Relaxed structures: P-3m1 Nd2O3(0001) on P63/mmc WSe2(0001)

3 cells of Nd2O3(0001) on 4 of WSe2(0001), with [01-10] along [11-20]; the film is strained by −0.8% and −0.8% in the plane and +1.3% along its normal. The learned potential PET-MAD placed the film on the substrate, for up to three pairs of terminations. DFT then relaxed up to 6 Å on each side of the interface, with the rest of the substrate held and the rest of the film rigid, and the same atoms of each slab alone.

The interface (24 Nd, 36 O, 32 Se and 16 W atoms), relaxed in r2SCAN+rVV10:
108
Lattice="6.5986 0 0 -3.2993 5.7146 0 0 0 64" pbc="T T F"
Se 1.656 0.946 7.463
Se 4.955 0.946 7.463
Se 0.006 3.803 7.463
Se 3.306 3.803 7.463
W 0.004 1.898 9.127
W 3.303 1.898 9.127
W -1.646 4.755 9.127
W 1.653 4.755 9.127
Se 1.653 0.945 10.787
Se 4.953 0.945 10.787
Se 0.004 3.803 10.787
Se 3.303 3.803 10.787
Se 0 1.905 14.103
Se 3.299 1.905 14.103
Se -1.65 4.762 14.103
Se 1.65 4.762 14.103
W 1.65 0.952 15.77
W 4.949 0.952 15.77
W 0 3.81 15.77
W 3.299 3.81 15.77
Se 0 1.905 17.436
Se 3.299 1.905 17.436
Se -1.65 4.762 17.436
Se 1.65 4.762 17.436
Se 1.65 0.952 20.645
Se 4.949 0.952 20.645
Se 0 3.81 20.645
Se 3.299 3.81 20.645
W 0 1.905 22.311
W 3.299 1.905 22.311
W -1.65 4.762 22.311
W 1.65 4.762 22.311
Se 1.65 0.952 23.977
Se 4.949 0.952 23.977
Se 0 3.81 23.977
Se 3.299 3.81 23.977
Se 0.003 1.929 27.243
Se 3.295 1.931 27.245
Se -1.648 4.784 27.243
Se 1.651 4.795 27.242
W 1.649 0.973 28.912
W 4.948 0.987 28.91
W 0.004 3.834 28.908
W 3.299 3.836 28.909
Se 0.007 1.929 30.58
Se 3.288 1.933 30.581
Se -1.646 4.778 30.576
Se 1.652 4.801 30.566
O 1.611 0.432 33.572
O 4.923 2.334 33.552
O 1.613 4.233 33.651
Nd 6.02 0.445 34.245
Nd 2.729 2.318 34.216
Nd -0.603 4.237 34.239
O 3.805 0.46 35.745
O 3.851 4.236 35.747
O 0.49 2.306 35.752
Nd 1.617 0.431 37.237
Nd 4.915 2.334 37.239
Nd 1.616 4.236 37.23
O 6.012 0.421 37.894
O 2.712 2.34 37.897
O -0.576 4.241 37.895
O 1.616 0.43 39.639
O 4.916 2.335 39.639
O 1.616 4.239 39.639
Nd 6.016 0.429 40.299
Nd 2.717 2.334 40.299
Nd -0.583 4.239 40.299
O 3.817 0.429 41.8
O 0.518 2.334 41.8
O 3.817 4.239 41.8
Nd 1.618 0.429 43.302
Nd 4.918 2.334 43.302
Nd 1.618 4.239 43.302
O 6.018 0.429 43.962
O 2.718 2.334 43.962
O -0.581 4.239 43.962
O 1.616 0.43 45.7
O 4.916 2.335 45.7
O 1.616 4.239 45.7
Nd 6.016 0.429 46.359
Nd 2.717 2.334 46.359
Nd -0.583 4.239 46.359
O 3.817 0.429 47.861
O 0.518 2.334 47.861
O 3.817 4.239 47.861
Nd 1.618 0.429 49.363
Nd 4.918 2.334 49.363
Nd 1.618 4.239 49.363
O 6.018 0.429 50.023
O 2.718 2.334 50.023
O -0.581 4.239 50.023
O 1.618 0.431 51.829
O 4.917 2.336 51.829
O 1.618 4.241 51.829
Nd 6.014 0.429 52.539
Nd 2.715 2.334 52.539
Nd -0.584 4.239 52.539
O 3.821 0.436 54.088
O 0.522 2.341 54.088
O 3.821 4.245 54.088
Nd 1.618 0.43 55.666
Nd 4.917 2.335 55.666
Nd 1.618 4.24 55.666
O 6.018 0.43 56.369
O 2.718 2.335 56.369
O -0.581 4.24 56.369

The strained slab of P-3m1 Nd2O3(0001) alone (24 Nd and 36 O atoms), relaxed in r2SCAN+rVV10:
60
Lattice="6.5986 0 0 -3.2993 5.7146 0 0 0 38.4" pbc="T T F"
O 1.624 0.429 7.929
O 4.923 2.334 7.929
O 1.624 4.239 7.931
Nd 6.023 0.429 8.59
Nd 2.723 2.333 8.59
Nd -0.577 4.239 8.59
O 3.823 0.43 10.108
O 0.524 2.333 10.108
O 3.824 4.238 10.108
Nd 1.623 0.429 11.602
Nd 4.923 2.334 11.602
Nd 1.624 4.238 11.602
O 6.023 0.429 12.263
O 2.723 2.334 12.263
O -0.576 4.238 12.263
O 1.623 0.429 14.008
O 4.923 2.334 14.008
O 1.623 4.239 14.008
Nd 6.023 0.428 14.667
Nd 2.724 2.333 14.667
Nd -0.576 4.238 14.667
O 3.824 0.428 16.169
O 0.524 2.333 16.169
O 3.824 4.238 16.169
Nd 1.625 0.428 17.671
Nd 4.925 2.333 17.671
Nd 1.625 4.238 17.671
O 6.025 0.428 18.331
O 2.725 2.333 18.331
O -0.574 4.238 18.331
O 1.623 0.429 20.068
O 4.923 2.334 20.068
O 1.623 4.239 20.068
Nd 6.023 0.428 20.728
Nd 2.724 2.333 20.728
Nd -0.576 4.238 20.728
O 3.824 0.428 22.23
O 0.524 2.333 22.23
O 3.824 4.238 22.23
Nd 1.625 0.428 23.732
Nd 4.925 2.333 23.732
Nd 1.625 4.238 23.732
O 6.025 0.428 24.392
O 2.725 2.333 24.392
O -0.574 4.238 24.392
O 1.625 0.43 26.197
O 4.924 2.335 26.197
O 1.625 4.24 26.197
Nd 6.021 0.428 26.908
Nd 2.722 2.333 26.908
Nd -0.577 4.238 26.908
O 3.828 0.435 28.457
O 0.529 2.34 28.457
O 3.828 4.245 28.457
Nd 1.625 0.429 30.035
Nd 4.924 2.334 30.035
Nd 1.625 4.239 30.035
O 6.025 0.429 30.738
O 2.725 2.334 30.738
O -0.574 4.239 30.738
